Relaxed structures from a DFT study of a Si dangling bond (backed by three Si, a centre of the Pb family) near the interface of SiO2 on Si(001) (model 4)

They can include metastable forms and reference structures, such as a clean host or a free molecule. Learned potentials proposed many of the starting structures, and made any amorphous part.

A reaction's end (H7O109Si165, net moment 1 μB), relaxed in r2SCAN:
281
Lattice="11.5491 0 0 0 11.5491 0 0.6552 -0.0234 34.7783" pbc="T T T"
Si 10.502 0.017 0.216
O 7.772 7.351 0.247
Si 6.179 11.214 0.356
O 9.934 1.507 0.516
Si 6.217 7.728 0.533
Si 1.322 0.01 0.764
Si 1.336 3.958 0.787
O 6.255 1.204 0.885
Si 10.493 4.208 0.923
Si 1.501 7.697 1.042
Si 10.656 7.718 1.046
O 5.557 6.35 1.075
O 9.71 10.761 1.381
O 5.916 3.777 1.657
Si 1.877 1.956 2.01
Si 9.831 2.27 2.001
Si 6.011 9.553 2.015
Si 1.952 9.7 2.144
Si 5.986 2.203 2.158
Si 1.999 5.73 2.221
Si 5.859 5.303 2.284
Si 9.96 5.922 2.344
Si 9.891 9.452 2.354
Si 3.921 1.887 3.321
Si 4.012 9.604 3.342
Si 7.937 1.952 3.436
Si 0.093 1.926 3.522
Si 7.886 5.731 3.471
Si 7.853 9.512 3.508
Si 3.936 5.639 3.569
Si 0.213 9.635 3.722
Si 0.227 5.759 3.754
Si 4.007 11.525 4.744
Si 3.989 7.675 4.783
Si 7.899 11.526 4.778
Si 3.934 3.711 4.872
Si 7.916 3.824 4.869
Si 7.822 7.622 4.885
Si 0.165 0.047 4.956
Si 0.151 3.783 4.974
Si 0.208 7.697 5.037
Si 5.942 -0.004 6.133
Si 5.925 3.794 6.169
Si 5.886 7.662 6.204
Si 2.138 11.542 6.231
Si 9.758 11.532 6.248
Si 2.084 3.763 6.301
Si 9.774 3.817 6.297
Si 2.159 7.686 6.298
Si 9.756 7.664 6.26
Si 5.905 5.723 7.549
Si 5.922 9.615 7.533
Si 5.943 1.892 7.558
Si 9.762 1.89 7.631
Si 2.119 5.726 7.613
Si 9.778 5.75 7.624
Si 2.123 9.624 7.624
Si 9.765 9.594 7.598
Si 2.115 1.869 7.657
Si 7.829 5.745 8.931
Si 7.831 9.592 8.931
Si 11.706 9.589 8.948
Si 4.052 1.906 8.979
Si 7.836 1.901 8.97
Si 11.706 1.883 8.97
Si 0.173 5.739 8.953
Si 4.032 5.722 8.974
Si 4.047 9.618 8.979
Si 4.042 -0.005 10.341
Si 7.847 3.844 10.317
Si 11.712 3.822 10.327
Si 4.038 7.657 10.32
Si 7.84 7.662 10.298
Si 11.723 7.652 10.313
Si 7.836 11.505 10.295
Si 11.683 11.512 10.313
Si 4.043 3.822 10.362
Si 2.072 11.513 11.639
Si 2.089 3.819 11.691
Si 5.969 3.842 11.73
Si 9.772 3.853 11.682
Si 2.103 7.636 11.674
Si 5.951 7.648 11.704
Si 9.778 7.657 11.65
Si 5.963 11.535 11.705
Si 9.746 11.536 11.66
Si 2.049 1.872 13.007
Si 9.702 1.924 13.024
Si 2.098 9.583 12.981
Si 5.926 9.59 13.023
Si 9.791 9.593 12.977
Si 6.02 1.914 13.07
Si 2.106 5.728 13.089
Si 5.978 5.748 13.128
Si 9.784 5.767 13.079
Si 4.03 1.8 14.272
Si 11.623 1.902 14.33
Si 7.874 9.625 14.318
Si 11.726 9.607 14.319
Si 11.709 5.777 14.448
Si 3.99 9.529 14.368
Si 4.038 5.694 14.474
Si 7.904 5.775 14.53
Si 7.888 1.995 14.566
Si 3.981 3.648 15.67
Si 11.613 3.796 15.731
Si 4.064 11.461 15.677
Si 7.937 11.486 15.729
Si 11.706 11.527 15.667
Si 3.99 7.653 15.803
Si 7.872 7.791 15.766
Si 11.716 7.758 15.77
Si 7.986 3.948 16.073
Si 2.113 0.3 16.897
Si 2.025 3.378 16.867
Si 6.008 0.041 17.023
Si 5.947 7.833 17.051
Si 9.784 8.149 17.074
Si 9.85 11.26 17.077
O 6.767 4.055 17.205
Si 2.054 7.722 17.17
O 2.038 1.843 17.448
Si 5.448 3.103 17.404
Si 9.942 3.954 17.406
O 6.056 1.606 17.45
O 9.85 9.702 17.618
H 5.075 5.796 17.808
H 4.476 5.396 18.016
O 2.02 4.357 18.161
O 2.166 10.909 18.213
O 9.907 0.71 18.375
O 9.703 7.2 18.4
O 6.061 10.734 18.43
Si 1.822 5.899 18.599
O 4.617 3.182 18.802
Si 2.446 9.426 18.794
Si 10.303 5.784 18.943
Si 5.604 9.233 18.884
Si 9.832 2.22 18.996
O 11.886 5.998 19.24
O 4.011 9.248 19.173
O 2.997 6.157 19.662
O 8.419 2.37 19.787
O 11.02 2.476 20.09
O 1.641 9.444 20.204
O 6.325 8.817 20.284
H 10.145 9.615 20.308
Si 4.562 2.769 20.367
O 9.616 5.525 20.39
O 5.392 6.381 20.671
O 0.903 0.442 20.785
O 6.02 2.243 20.78
O 3.595 1.561 20.856
Si 3.932 5.722 20.885
Si 7.552 2.417 21.146
O 4.104 4.13 21.112
Si 6.299 7.56 21.316
Si 11.701 1.748 21.368
Si 1.372 10.546 21.371
O 7.798 7.041 21.53
Si 9.275 6.425 21.702
Si 10.332 9.249 21.714
O 7.702 3.825 21.94
O 10.336 7.629 21.883
O 3.158 6.335 22.14
O 8.022 1.271 22.192
O 1.018 2.822 22.237
O 2.721 10.922 22.193
Si 3.614 0.742 22.296
O 11.744 9.868 22.265
O 10.613 1.136 22.383
O 9.078 9.861 22.55
H 4.974 0.352 22.662
O 5.66 7.937 22.753
O 9.327 5.484 23.032
Si 9.278 1.386 23.225
Si 8.433 4.169 23.343
O 3.026 1.742 23.445
Si 1.911 2.906 23.611
Si 2.865 5.957 23.664
O 9.305 2.892 23.832
O 2.577 4.372 23.814
O 1.562 6.832 24.075
Si 8.738 10.248 24.078
Si 5.392 7.53 24.293
O 7.153 10.15 24.341
O 9.168 0.246 24.357
O 7.338 4.452 24.5
O 4.208 6.431 24.467
O 1.018 2.632 24.945
O 6.761 6.943 24.955
O 9.548 9.217 25.008
O 5.035 8.867 25.139
Si 0.91 7.054 25.526
Si 6.114 10.006 25.567
Si 7.236 5.569 25.654
O 11.158 6.101 25.74
O 11.961 8.575 25.837
O 5.205 2.414 25.91
O 5.304 11.369 25.857
H 5.443 3.294 26.226
Si 10.463 9.036 26.319
O 8.645 5.665 26.419
Si 0.916 2.308 26.523
O 2.092 6.561 26.515
Si 5.493 1.116 26.811
O 11.243 1.292 26.803
O 6.124 5.127 26.766
Si 10.05 6.247 26.924
O 6.989 9.553 26.873
O 2.268 1.579 27.01
O 10.392 10.396 27.144
O 9.884 7.83 27.244
O 7.002 1.063 27.389
O 0.711 3.633 27.429
Si 10.642 0.248 27.876
O 2.689 10.687 27.925
Si 2.593 6.589 28.04
O 4.516 1.026 28.122
Si 5.723 5.923 28.133
Si 2.93 0.726 28.199
O 10.579 5.464 28.236
O 4.13 6.116 28.156
O 6.561 7.305 28.224
O 4.865 9.246 28.229
Si 6.44 8.922 28.258
O 9.325 0.923 28.499
O 2.462 8.114 28.535
Si 11.915 4.635 28.65
Si 3.352 9.44 28.703
Si 7.803 1.343 28.752
O 1.632 5.623 28.902
O 7.635 2.913 29.117
O 11.622 11.444 29.106
O 6.191 5.086 29.418
O 7.224 9.531 29.531
O 2.288 1.098 29.659
O 7.221 0.533 30.02
O 11.645 3.885 30.042
Si 6.741 3.763 30.15
Si 0.938 0.454 30.342
O 3.437 9.764 30.267
O 5.447 2.96 30.716
H 7.088 6.855 30.747
Si 7.297 10.633 30.728
O 11.594 1.533 31.138
O 7.658 4.226 31.402
O 1.319 10.801 31.365
Si 11.649 3.115 31.457
O 6.897 7.462 31.467
Si 2.541 9.767 31.595
O 8.672 10.587 31.598
O 6.032 10.501 31.722
O 2.014 8.283 31.994
Si 5.006 2.599 32.239
O 4.361 7.103 32.213
O 4.523 1.073 32.317
O 1.433 3.3 32.332
O 10.427 3.628 32.372
Si 5.912 7.008 32.659
O 3.585 10.228 32.736
Si 4.935 11.111 32.736
O 3.9 3.637 32.773
O 2.201 5.718 32.781
Si 2.873 7.186 32.838
Si 7.178 4.204 32.964
O 9.541 8.73 33.143
Si 9.215 10.314 33.104
O 6.307 2.853 33.182
Si 2.448 4.166 33.23
O 6.24 5.503 33.165
O 10.052 6.113 33.264
O 10.601 11.079 33.525
Si 10.005 4.517 33.667
O 6.15 8.04 33.891
O 8.437 4.175 33.955
Si 9.782 7.473 34.128
O 8.088 10.799 34.172
O 5.478 11.106 34.249
H 2.742 0.068 34.288
O 2.933 7.663 34.375

A reaction's end (H7O109Si165, net moment 1 μB), relaxed in r2SCAN:
281
Lattice="11.5491 0 0 0 11.5491 0 0.6552 -0.0234 34.7783" pbc="T T T"
Si 10.498 0.024 0.216
O 7.767 7.354 0.249
Si 6.173 11.221 0.354
O 9.931 1.514 0.516
Si 6.213 7.733 0.534
Si 1.318 0.017 0.764
Si 1.333 3.965 0.787
O 6.245 1.211 0.886
Si 10.491 4.216 0.921
Si 1.496 7.703 1.044
Si 10.651 7.724 1.048
O 5.551 6.356 1.079
O 9.706 10.768 1.38
O 5.912 3.785 1.659
Si 1.873 1.963 2.011
Si 9.828 2.278 2
Si 6.006 9.56 2.014
Si 1.948 9.707 2.144
Si 5.981 2.21 2.159
Si 1.994 5.736 2.224
Si 5.854 5.31 2.288
Si 9.956 5.928 2.345
Si 9.887 9.46 2.355
Si 3.916 1.894 3.324
Si 4.008 9.61 3.342
Si 7.933 1.96 3.435
Si 0.089 1.933 3.523
Si 7.883 5.738 3.476
Si 7.848 9.519 3.507
Si 3.931 5.645 3.574
Si 0.209 9.643 3.723
Si 0.222 5.767 3.758
Si 4.002 11.532 4.746
Si 3.985 7.683 4.786
Si 7.893 11.533 4.777
Si 3.929 3.717 4.877
Si 7.912 3.829 4.873
Si 7.819 7.632 4.889
Si 0.161 0.055 4.956
Si 0.147 3.789 4.978
Si 0.203 7.707 5.041
Si 5.938 0.002 6.133
Si 2.133 -0.001 6.233
Si 5.92 3.799 6.172
Si 5.882 7.67 6.207
Si 9.753 11.54 6.245
Si 2.078 3.767 6.308
Si 9.77 3.822 6.301
Si 2.155 7.694 6.302
Si 9.752 7.676 6.267
Si 5.917 9.623 7.537
Si 5.939 1.895 7.562
Si 9.758 1.891 7.634
Si 2.114 5.733 7.616
Si 5.902 5.729 7.55
Si 9.774 5.758 7.625
Si 2.119 9.633 7.63
Si 9.759 9.611 7.604
Si 2.109 1.872 7.663
Si 7.824 5.752 8.932
Si 7.823 9.605 8.937
Si 4.047 1.91 8.983
Si 7.833 1.902 8.973
Si 11.698 1.879 8.977
Si 0.168 5.747 8.956
Si 4.028 5.729 8.975
Si 4.044 9.629 8.985
Si 11.702 9.604 8.956
Si 7.845 3.847 10.312
Si 11.702 3.823 10.322
Si 4.035 7.665 10.319
Si 7.838 7.671 10.296
Si 11.71 7.666 10.313
Si 7.826 11.514 10.311
Si 11.685 11.517 10.34
Si 4.039 0.005 10.356
Si 4.039 3.828 10.361
Si 5.952 0.006 11.731
Si 2.079 3.822 11.679
Si 5.969 3.853 11.722
Si 9.766 3.853 11.681
Si 2.093 7.656 11.662
Si 5.951 7.663 11.701
Si 9.768 7.654 11.659
Si 2.083 11.525 11.674
Si 9.737 11.522 11.675
Si 2.06 1.903 13.037
Si 9.704 1.92 13.016
Si 2.103 9.582 13.003
Si 5.922 9.599 13.033
Si 9.773 9.578 13.001
Si 6.018 1.949 13.095
Si 2.075 5.739 13.051
Si 5.986 5.758 13.113
Si 9.771 5.76 13.086
Si 4.041 1.856 14.319
Si 11.617 1.896 14.331
Si 11.72 9.588 14.326
Si 4.013 5.726 14.389
Si 11.702 5.771 14.446
Si 4 9.533 14.392
Si 7.854 9.613 14.351
Si 7.894 5.777 14.547
Si 7.906 2.006 14.566
Si 11.607 3.785 15.726
Si 4.069 11.485 15.676
Si 7.937 11.501 15.727
Si 11.699 11.514 15.658
Si 3.974 3.822 15.842
Si 3.988 7.625 15.797
Si 11.707 7.741 15.78
Si 7.838 7.779 15.804
Si 8.008 3.938 16.087
Si 2.106 0.267 16.889
Si 1.981 3.347 16.916
H 4.236 4.951 16.929
Si 6.012 0.015 17.022
Si 9.775 8.14 17.085
Si 9.848 11.257 17.076
O 6.794 3.965 17.224
Si 5.917 7.575 17.151
Si 2.055 7.664 17.166
Si 9.968 3.973 17.424
O 2.014 1.801 17.456
Si 5.466 3.044 17.462
O 6.025 1.533 17.593
O 9.843 9.7 17.614
H 5.994 6.231 17.775
O 1.864 4.268 18.247
O 2.154 10.848 18.183
O 6.09 10.588 18.335
O 9.909 0.714 18.368
O 9.727 7.204 18.423
Si 1.843 5.844 18.611
O 4.638 3.236 18.849
Si 2.442 9.379 18.794
Si 5.595 9.13 18.863
Si 9.837 2.221 18.996
Si 10.355 5.803 18.978
O 4.008 9.224 19.18
O 0.384 6.056 19.304
O 3.124 6.056 19.562
O 8.419 2.372 19.778
O 11.014 2.461 20.102
O 1.641 9.423 20.206
O 6.332 8.763 20.269
H 10.152 9.582 20.314
Si 4.579 2.755 20.398
O 9.648 5.525 20.412
O 5.431 6.324 20.722
O 0.91 0.426 20.774
O 6.035 2.218 20.799
O 3.612 1.535 20.854
Si 3.961 5.677 20.875
Si 7.57 2.405 21.148
O 4.117 4.095 21.178
Si 6.321 7.533 21.329
Si 11.711 1.731 21.367
Si 1.377 10.532 21.367
O 7.822 7.031 21.562
Si 9.299 6.413 21.729
Si 10.341 9.235 21.725
O 7.722 3.811 21.945
O 10.355 7.618 21.919
O 3.112 6.32 22.073
O 8.055 1.255 22.183
O 1.033 2.811 22.222
O 2.722 10.909 22.195
Si 3.621 0.725 22.299
O 11.751 9.864 22.269
O 10.643 1.119 22.404
O 9.083 9.853 22.552
H 4.977 0.329 22.674
O 5.668 7.954 22.746
O 9.348 5.464 23.052
Si 9.298 1.369 23.23
O 3.036 1.738 23.439
Si 8.447 4.151 23.353
Si 1.921 2.903 23.598
Si 2.847 5.96 23.613
O 9.316 2.873 23.843
O 2.569 4.377 23.792
O 1.551 6.836 24.045
Si 8.736 10.237 24.078
Si 5.385 7.529 24.278
O 7.15 10.144 24.337
O 9.172 0.232 24.362
O 4.194 6.434 24.407
O 7.347 4.437 24.504
O 1.028 2.63 24.933
O 6.748 6.928 24.941
O 9.537 9.202 25.012
O 5.031 8.857 25.137
Si 0.913 7.057 25.504
Si 7.237 5.563 25.648
Si 6.111 9.998 25.563
O 11.166 6.1 25.734
O 11.962 8.577 25.818
O 5.206 2.409 25.901
O 5.302 11.362 25.854
H 5.446 3.288 26.216
Si 10.467 9.033 26.314
O 8.647 5.678 26.407
Si 0.92 2.304 26.51
O 2.105 6.572 26.487
Si 5.494 1.112 26.804
O 11.248 1.287 26.786
O 6.129 5.123 26.764
Si 10.056 6.246 26.916
O 6.988 9.547 26.868
O 2.273 1.578 27.002
O 10.395 10.396 27.136
O 9.901 7.827 27.248
O 7.003 1.059 27.38
O 0.711 3.626 27.419
Si 10.643 0.25 27.863
O 2.69 10.688 27.92
Si 2.595 6.593 28.015
O 4.519 1.026 28.117
Si 5.723 5.923 28.127
O 4.131 6.12 28.139
Si 2.933 0.727 28.193
O 10.575 5.452 28.226
O 6.562 7.304 28.223
O 4.865 9.246 28.226
Si 6.439 8.921 28.256
O 9.328 0.932 28.483
O 2.46 8.116 28.52
Si 11.917 4.632 28.636
Si 7.805 1.345 28.742
Si 3.351 9.439 28.696
O 1.631 5.627 28.873
O 7.63 2.914 29.107
O 11.621 11.451 29.097
O 6.182 5.086 29.415
O 7.222 9.533 29.528
O 2.29 1.1 29.652
O 7.228 0.535 30.011
O 11.66 3.891 30.036
Si 6.737 3.763 30.144
Si 0.938 0.458 30.334
O 3.433 9.758 30.262
O 5.444 2.96 30.714
H 7.083 6.864 30.744
Si 7.295 10.637 30.723
O 11.596 1.539 31.131
O 7.656 4.226 31.395
O 1.317 10.805 31.357
Si 11.655 3.121 31.451
O 6.889 7.471 31.464
Si 2.537 9.77 31.59
O 8.668 10.59 31.598
O 6.027 10.512 31.715
O 2.01 8.287 31.995
Si 5.003 2.605 32.239
O 4.356 7.103 32.217
O 4.516 1.081 32.319
O 1.436 3.3 32.332
O 10.433 3.64 32.364
Si 5.909 7.012 32.658
O 3.582 10.234 32.729
Si 4.931 11.118 32.732
O 3.901 3.648 32.772
O 2.194 5.722 32.782
Si 2.867 7.189 32.84
Si 7.179 4.207 32.958
O 9.536 8.737 33.147
Si 9.211 10.321 33.104
O 6.306 2.858 33.18
Si 2.447 4.172 33.23
O 6.245 5.508 33.161
O 10.048 6.121 33.264
O 10.597 11.086 33.525
Si 10.006 4.524 33.661
O 8.44 4.176 33.947
O 6.147 8.044 33.891
Si 9.778 7.48 34.13
O 8.084 10.809 34.172
O 5.474 11.11 34.245
H 2.74 0.074 34.289
O 2.927 7.668 34.376

A reaction's end (H7O109Si165, net moment 1 μB), relaxed in r2SCAN:
281
Lattice="11.5491 0 0 0 11.5491 0 0.6552 -0.0234 34.7783" pbc="T T T"
Si 10.499 0.011 0.222
O 7.766 7.344 0.251
Si 6.175 11.209 0.358
O 9.93 1.5 0.52
Si 6.212 7.722 0.538
Si 1.318 0.001 0.77
Si 1.331 3.951 0.788
O 6.249 1.199 0.888
Si 10.489 4.202 0.923
Si 1.495 7.691 1.048
O 5.551 6.344 1.081
Si 10.65 7.711 1.052
O 9.706 10.755 1.387
O 5.911 3.77 1.66
Si 1.872 1.949 2.013
Si 9.827 2.264 2.004
Si 6.005 9.548 2.018
Si 5.981 2.197 2.162
Si 1.993 5.722 2.224
Si 1.946 9.693 2.152
Si 5.853 5.295 2.288
Si 9.954 5.913 2.347
Si 9.885 9.446 2.36
Si 3.915 1.879 3.325
Si 4.006 9.595 3.346
Si 7.931 1.944 3.439
Si 0.088 1.917 3.526
Si 7.881 5.721 3.476
Si 7.846 9.504 3.511
Si 3.929 5.629 3.574
Si 0.206 9.626 3.729
Si 0.221 5.75 3.758
Si 4.001 11.517 4.748
Si 3.983 7.665 4.787
Si 7.892 11.517 4.782
Si 3.927 3.701 4.878
Si 7.91 3.813 4.875
Si 7.816 7.613 4.888
Si 0.158 0.039 4.96
Si 0.146 3.773 4.98
Si 0.202 7.687 5.042
Si 5.935 11.534 6.137
Si 5.918 3.781 6.174
Si 5.88 7.65 6.207
Si 2.132 11.531 6.235
Si 2.077 3.75 6.309
Si 9.768 3.804 6.302
Si 2.153 7.674 6.302
Si 9.749 7.652 6.263
Si 9.751 11.521 6.252
Si 5.915 9.602 7.537
Si 5.936 1.878 7.564
Si 9.755 1.875 7.637
Si 2.112 5.715 7.618
Si 5.899 5.71 7.553
Si 9.771 5.737 7.627
Si 2.118 9.613 7.627
Si 9.757 9.582 7.601
Si 2.108 1.855 7.665
Si 7.822 5.73 8.934
Si 7.822 9.577 8.934
Si 11.699 9.575 8.949
Si 4.045 1.89 8.987
Si 7.829 1.885 8.976
Si 11.697 1.863 8.979
Si 4.025 5.708 8.979
Si 11.714 5.726 8.957
Si 4.041 9.604 8.984
Si 7.84 3.83 10.319
Si 11.704 3.807 10.327
Si 4.032 7.643 10.325
Si 7.832 7.647 10.302
Si 11.714 7.642 10.316
Si 7.827 11.488 10.301
Si 11.675 11.489 10.324
Si 4.036 3.807 10.367
Si 4.036 11.527 10.352
Si 2.079 3.801 11.692
Si 5.963 3.829 11.733
Si 9.766 3.838 11.683
Si 2.094 7.619 11.675
Si 5.945 7.631 11.71
Si 9.769 7.646 11.655
Si 2.066 11.489 11.65
Si 5.959 11.516 11.716
Si 9.734 11.508 11.669
Si 2.041 1.855 13.01
Si 9.701 1.903 13.016
Si 2.095 9.557 12.993
Si 5.924 9.568 13.037
Si 9.769 9.57 13.002
Si 6.016 1.902 13.074
Si 2.093 5.71 13.087
Si 5.972 5.731 13.135
Si 9.781 5.755 13.076
Si 4.024 1.785 14.271
Si 11.613 1.881 14.333
Si 11.717 9.584 14.323
Si 3.992 9.495 14.381
Si 7.854 9.601 14.363
Si 4.021 5.675 14.469
Si 7.907 5.77 14.526
Si 11.701 5.759 14.453
Si 7.896 1.981 14.556
Si 3.941 3.635 15.666
Si 11.581 3.776 15.733
Si 4.053 11.44 15.665
Si 7.923 11.492 15.745
Si 11.696 11.503 15.669
Si 3.986 7.608 15.824
Si 11.702 7.74 15.776
Si 7.846 7.753 15.816
Si 7.992 3.937 16.049
Si 2.108 0.274 16.894
Si 1.992 3.35 16.858
Si 5.981 0.038 17.021
O 6.72 4.029 17.114
Si 5.917 7.674 17.122
Si 9.781 8.13 17.1
Si 9.842 11.249 17.082
Si 2.045 7.707 17.169
O 2.032 1.817 17.444
Si 5.404 3.106 17.398
Si 9.932 3.967 17.428
O 5.953 1.587 17.513
O 9.836 9.691 17.624
O 1.987 4.321 18.154
O 2.179 10.886 18.211
O 9.918 0.707 18.373
O 9.759 7.202 18.444
O 6.058 10.667 18.38
Si 1.87 5.873 18.581
O 4.647 3.318 18.82
Si 2.449 9.406 18.804
H 7.207 5.187 18.941
Si 5.601 9.181 18.879
Si 9.837 2.216 18.995
Si 10.368 5.79 18.991
O 4.012 9.221 19.191
O 0.408 5.999 19.277
O 3.134 6.108 19.548
H 7.457 5.241 19.636
O 8.431 2.347 19.799
O 11.03 2.484 20.078
O 1.643 9.446 20.214
O 6.354 8.817 20.276
H 10.174 9.605 20.33
Si 4.581 2.821 20.366
O 9.721 5.547 20.459
O 5.412 6.401 20.743
O 0.907 0.453 20.778
O 3.61 1.597 20.817
O 6.032 2.278 20.776
Si 3.952 5.735 20.872
Si 7.564 2.429 21.155
O 4.122 4.152 21.161
Si 6.341 7.583 21.334
Si 11.7 1.757 21.36
Si 1.387 10.564 21.37
O 7.841 7.054 21.534
Si 10.356 9.271 21.745
Si 9.321 6.447 21.751
O 7.741 3.842 21.937
O 10.367 7.657 21.959
O 3.079 6.359 22.063
O 8.01 1.288 22.218
O 1.011 2.832 22.231
O 2.746 10.955 22.169
Si 3.633 0.781 22.261
O 11.767 9.902 22.285
O 10.603 1.147 22.367
H 4.994 0.394 22.624
O 9.091 9.892 22.558
O 5.713 8.001 22.762
O 9.336 5.504 23.078
Si 9.281 1.398 23.233
O 3.049 1.784 23.41
Si 8.447 4.178 23.356
Si 1.919 2.931 23.592
Si 2.838 5.994 23.605
O 9.321 2.903 23.844
O 2.555 4.411 23.783
O 1.549 6.872 24.052
Si 8.742 10.267 24.087
Si 5.397 7.552 24.28
O 9.18 0.262 24.369
O 4.199 6.462 24.382
O 7.158 10.171 24.351
O 7.335 4.447 24.5
O 1.047 2.64 24.937
O 6.748 6.939 24.954
O 9.547 9.226 25.012
O 5.038 8.874 25.146
Si 0.913 7.074 25.514
Si 6.116 10.014 25.573
Si 7.235 5.568 25.651
O 11.167 6.114 25.736
O 11.961 8.59 25.842
O 5.21 2.42 25.918
O 5.303 11.374 25.867
H 5.449 3.3 26.233
Si 10.46 9.044 26.324
O 8.649 5.673 26.404
Si 0.932 2.31 26.513
O 2.107 6.577 26.488
Si 5.5 1.122 26.818
O 11.268 1.28 26.78
O 6.129 5.127 26.769
Si 10.053 6.252 26.915
O 6.993 9.556 26.877
O 2.286 1.594 27.015
O 9.884 7.833 27.244
O 10.379 10.402 27.154
O 7.012 1.063 27.387
O 0.704 3.629 27.421
Si 10.651 0.259 27.867
O 2.698 10.697 27.923
Si 2.595 6.598 28.018
O 4.529 1.033 28.133
Si 5.724 5.928 28.133
O 4.131 6.127 28.143
Si 2.942 0.735 28.203
O 10.575 5.462 28.227
O 6.566 7.308 28.227
O 4.867 9.247 28.231
Si 6.442 8.925 28.261
O 9.344 0.961 28.484
O 2.458 8.122 28.518
Si 11.915 4.638 28.638
Si 7.816 1.354 28.746
Si 3.353 9.444 28.698
O 1.631 5.63 28.874
O 7.628 2.922 29.11
O 11.63 11.454 29.099
O 6.178 5.09 29.422
O 7.225 9.535 29.534
O 2.296 1.103 29.662
O 7.247 0.538 30.015
O 11.655 3.895 30.037
Si 6.734 3.766 30.149
Si 0.943 0.459 30.338
O 3.432 9.758 30.264
O 5.444 2.959 30.717
H 7.083 6.86 30.749
Si 7.303 10.639 30.727
O 11.596 1.54 31.131
O 7.653 4.227 31.4
O 1.318 10.805 31.362
Si 11.653 3.121 31.451
O 6.889 7.466 31.469
Si 2.538 9.768 31.593
O 8.673 10.584 31.603
O 6.031 10.519 31.715
O 2.009 8.286 31.999
Si 5.002 2.604 32.242
O 4.355 7.101 32.22
O 4.514 1.08 32.325
O 1.434 3.302 32.33
O 10.429 3.633 32.365
Si 5.907 7.008 32.662
O 3.586 10.23 32.73
Si 4.933 11.117 32.734
O 3.9 3.647 32.774
O 2.193 5.721 32.789
Si 2.867 7.188 32.844
Si 7.177 4.204 32.963
O 9.537 8.726 33.148
Si 9.214 10.31 33.109
O 6.305 2.855 33.183
Si 2.446 4.169 33.232
O 6.242 5.504 33.167
O 10.05 6.112 33.267
O 10.6 11.072 33.531
Si 10.005 4.514 33.664
O 6.145 8.038 33.896
O 8.438 4.171 33.951
Si 9.778 7.469 34.133
O 8.086 10.795 34.177
O 5.477 11.103 34.247
H 2.739 0.053 34.294
O 2.927 7.666 34.381
